Relaxed structures: ZnAl4O7

One point defect at a time was put into ZnAl4O7: O vacancy (site 1 of 4); O vacancy (site 2 of 4); Zn-on-Al antisite (site 2 of 2). The perfect cell has 48 atoms. Its lattice was held, and the atoms relaxed.

ZnAl4O7 (C2/c), relaxed in HSE06:
{"group": "C2/c", "cell": {"a": 12.637, "b": 8.952, "c": 5.126, "beta": 109.52}, "sites": [["Al", "8f", 0.1123, 0.4365, 0.6631], ["Al", "8f", 0.1572, 0.0872, 0.8226], ["O", "4e", 0, 0.472, 0.25], ["O", "8f", 0.1082, 0.2435, 0.6098], ["O", "8f", 0.1093, 0.0691, 0.1042], ["O", "8f", 0.1955, 0.4427, 0.0319], ["Zn", "4e", 0, 0.1766, 0.25]]}

ZnAl4O7 (C2/c), relaxed in PBEsol:
{"group": "C2/c", "cell": {"a": 12.646, "b": 8.997, "c": 5.123, "beta": 109.77}, "sites": [["Al", "8f", 0.1117, 0.4362, 0.6571], ["Al", "8f", 0.1567, 0.0877, 0.8227], ["O", "4e", 0, 0.4715, 0.25], ["O", "8f", 0.1076, 0.2431, 0.6061], ["O", "8f", 0.1088, 0.0697, 0.1054], ["O", "8f", 0.1953, 0.4413, 0.029], ["Zn", "4e", 0, 0.1747, 0.25]]}

A neutral O vacancy (site 1 of 4) in ZnAl4O7 (C2/c), 48-atom cell, relaxed in HSE06:
{"group": "C2", "cell": {"a": 13.35, "b": 8.952, "c": 10.251, "beta": 116.85}, "sites": [["Al", "4c", 0.1012, 0.4403, 0.6412], ["Al", "4c", 0.1116, 0.5621, 0.9019], ["Al", "4c", 0.1142, 0.435, 0.1528], ["Al", "4c", 0.1199, 0.5656, 0.4006], ["Al", "4c", 0.1528, 0.0882, 0.6212], ["Al", "4c", 0.1565, 0.9118, 0.8719], ["Al", "4c", 0.1582, 0.9142, 0.3721], ["Al", "4c", 0.1608, 0.0857, 0.1245], ["O", "2a", 0, 0.5246, 0], ["O", "4c", 0.0041, 0.4749, 0.2526], ["O", "4c", 0.105, 0.2464, 0.6767], ["O", "4c", 0.1065, 0.9303, 0.6824], ["O", "4c", 0.1074, 0.7547, 0.9281], ["O", "4c", 0.1097, 0.931, 0.1835], ["O", "4c", 0.1102, 0.0698, 0.4336], ["O", "4c", 0.1106, 0.2429, 0.1799], ["O", "4c", 0.1108, 0.0688, 0.9348], ["O", "4c", 0.1108, 0.7556, 0.4296], ["O", "4c", 0.1913, 0.5562, 0.7971], ["O", "4c", 0.1936, 0.4444, 0.5503], ["O", "4c", 0.1956, 0.4402, 0.0504], ["O", "4c", 0.1993, 0.5585, 0.2991], ["Zn", "2a", 0, 0.8239, 0], ["Zn", "2b", 0, 0.8158, 0.5], ["Zn", "4c", 0.0003, 0.1773, 0.2484]]}

A neutral O vacancy (site 1 of 4) in ZnAl4O7 (C2/c), 48-atom cell, relaxed in PBEsol:
{"group": "C2", "cell": {"a": 13.314, "b": 8.997, "c": 10.247, "beta": 116.64}, "sites": [["Al", "4c", 0.1004, 0.4406, 0.6433], ["Al", "4c", 0.1109, 0.5622, 0.9046], ["Al", "4c", 0.1138, 0.4346, 0.1553], ["Al", "4c", 0.1197, 0.5661, 0.4029], ["Al", "4c", 0.1519, 0.0887, 0.6203], ["Al", "4c", 0.1559, 0.9112, 0.871], ["Al", "4c", 0.1576, 0.914, 0.3712], ["Al", "4c", 0.1604, 0.0862, 0.1236], ["O", "2a", 0, 0.5253, 0], ["O", "4c", 0.0045, 0.4742, 0.2526], ["O", "4c", 0.104, 0.2464, 0.6774], ["O", "4c", 0.1055, 0.9294, 0.6808], ["O", "4c", 0.1067, 0.7551, 0.9292], ["O", "4c", 0.1092, 0.9304, 0.1821], ["O", "4c", 0.1098, 0.0708, 0.4322], ["O", "4c", 0.1101, 0.2423, 0.181], ["O", "4c", 0.1103, 0.0695, 0.9334], ["O", "4c", 0.1105, 0.7562, 0.4309], ["O", "4c", 0.191, 0.5572, 0.7986], ["O", "4c", 0.1933, 0.4432, 0.5517], ["O", "4c", 0.1955, 0.4388, 0.0518], ["O", "4c", 0.1996, 0.5598, 0.3003], ["Zn", "2a", 0, 0.8256, 0], ["Zn", "2b", 0, 0.8157, 0.5], ["Zn", "4c", 0.0003, 0.1756, 0.2482]]}

A neutral O vacancy (site 1 of 4) in ZnAl4O7 (C2/c), 48-atom cell, relaxed in r2SCAN:
{"group": "C2", "cell": {"a": 13.363, "b": 8.923, "c": 10.267, "beta": 117.17}, "sites": [["Al", "4c", 0.1014, 0.441, 0.6409], ["Al", "4c", 0.1122, 0.5618, 0.9017], ["Al", "4c", 0.1147, 0.4352, 0.1524], ["Al", "4c", 0.12, 0.5652, 0.4005], ["Al", "4c", 0.1524, 0.0882, 0.6201], ["Al", "4c", 0.1557, 0.912, 0.8707], ["Al", "4c", 0.1575, 0.9143, 0.3708], ["Al", "4c", 0.1599, 0.0855, 0.1232], ["O", "2a", 0, 0.526, 0], ["O", "4c", 0.0038, 0.4734, 0.2527], ["O", "4c", 0.1049, 0.2465, 0.6765], ["O", "4c", 0.1063, 0.9291, 0.6809], ["O", "4c", 0.1072, 0.7548, 0.9278], ["O", "4c", 0.1094, 0.9295, 0.182], ["O", "4c", 0.1101, 0.0712, 0.4322], ["O", "4c", 0.1102, 0.2428, 0.1797], ["O", "4c", 0.1105, 0.7558, 0.4294], ["O", "4c", 0.1105, 0.0703, 0.9334], ["O", "4c", 0.1917, 0.557, 0.7972], ["O", "4c", 0.1938, 0.4436, 0.5506], ["O", "4c", 0.1959, 0.4394, 0.0504], ["O", "4c", 0.1993, 0.5592, 0.2992], ["Zn", "2a", 0, 0.8203, 0], ["Zn", "2b", 0, 0.8127, 0.5], ["Zn", "4c", 0.0002, 0.1805, 0.2485]]}

A neutral O vacancy (site 2 of 4) in ZnAl4O7 (C2/c), 48-atom cell, relaxed in r2SCAN:
47
Lattice="4.7124 -4.4616 4.7368 4.7124 4.4616 4.7368 -3.1692 0 9.7654" pbc="T T T"
Al 1.447 0.786 1.531
O 0.408 0.667 2.944
Al 0.661 -0.751 3.972
Al 3.552 0.56 3.973
O 3.516 2.292 4.223
O 2.292 -0.528 4.639
O -0.392 -0.546 5.359
O 4.307 0.273 5.919
Zn 4.326 2.829 5.955
Al 2.759 -0.57 6.416
Al -0.139 0.878 6.387
O 2.731 -2.297 6.718
O 1.498 0.561 7.058
O 6.33 -0.502 7.263
O 5.107 2.287 7.714
O -1.186 0.648 7.785
Al 5.088 0.561 7.979
O 3.51 -0.264 8.349
Zn 3.58 -2.772 8.566
Al -0.921 -0.766 8.835
Al 1.972 0.572 8.836
O 8.199 0.637 8.996
O 1.984 2.289 9.142
O 0.709 -0.494 9.511
O 5.537 0.424 9.744
O -1.969 -0.622 10.241
Al 4.296 -0.724 10.391
Al 7.175 0.768 10.419
O 2.769 0.185 10.843
Zn 2.748 2.9 10.854
Al 1.171 -0.565 11.289
O 7.452 -0.653 11.437
O 1.121 -2.291 11.546
O -0.088 0.517 11.959
O 4.764 -0.611 12.17
O 3.539 2.278 12.549
Al 6.416 -0.784 12.836
Al 3.499 0.534 12.781
Zn 1.913 -2.848 13.281
O 1.932 -0.267 13.26
O 6.638 0.643 13.866
O 3.957 0.506 14.567
O 2.721 -2.284 14.999
Al 2.694 -0.556 15.255
Al 5.573 0.776 15.254
O 5.838 -0.618 16.313
Al 4.788 -0.766 17.709

A neutral Zn-on-Al antisite (site 2 of 2) in ZnAl4O7 (C2/c), 48-atom cell, spin-polarized, relaxed in HSE06:
48
Lattice="4.7214 -4.476 4.7185 4.7214 4.476 4.7185 -3.1902 0 9.7424" pbc="T T T"
O 0.17 0.572 2.975
Al 3.563 0.59 3.925
Al 0.624 -0.864 4.024
O 3.395 2.303 4.229
O 2.245 -0.451 4.59
O -0.382 -0.66 5.412
O 4.283 0.322 5.897
Zn 4.372 2.776 5.887
Al 2.748 -0.518 6.356
Al -0.127 0.763 6.421
O 2.688 -2.248 6.622
O 1.519 0.558 7.065
O 6.315 -0.512 7.205
O 5.088 2.259 7.696
O -1.168 0.59 7.8
Al 5.094 0.533 7.939
O 3.533 -0.295 8.343
Zn 3.352 -2.696 8.435
Al -0.9 -0.823 8.832
Al 1.993 0.561 8.839
O 8.199 0.619 8.923
O 1.99 2.293 9.092
O 0.739 -0.529 9.483
O 5.586 0.449 9.703
O 4.337 -2.311 10.106
O -2.005 -0.817 10.15
Al 7.222 0.798 10.342
Al 4.327 -0.592 10.403
O 2.772 0.224 10.785
Zn 2.714 2.869 10.848
Zn -1.711 0.801 11.169
Al 1.197 -0.568 11.258
O 1.179 -2.291 11.524
O 7.59 -0.531 11.481
O -0.015 0.492 11.942
O 4.816 -0.52 12.145
O 3.616 2.275 12.479
Al 6.444 -0.766 12.822
Al 3.546 0.576 12.807
Zn 1.93 -2.917 13.226
O 1.975 -0.162 13.253
O 6.635 0.638 13.865
O 3.973 0.549 14.572
O 2.604 -2.188 14.845
Al 2.652 -0.511 15.164
Al 5.581 0.784 15.253
O 5.829 -0.634 16.273
Al 4.744 -0.791 17.639
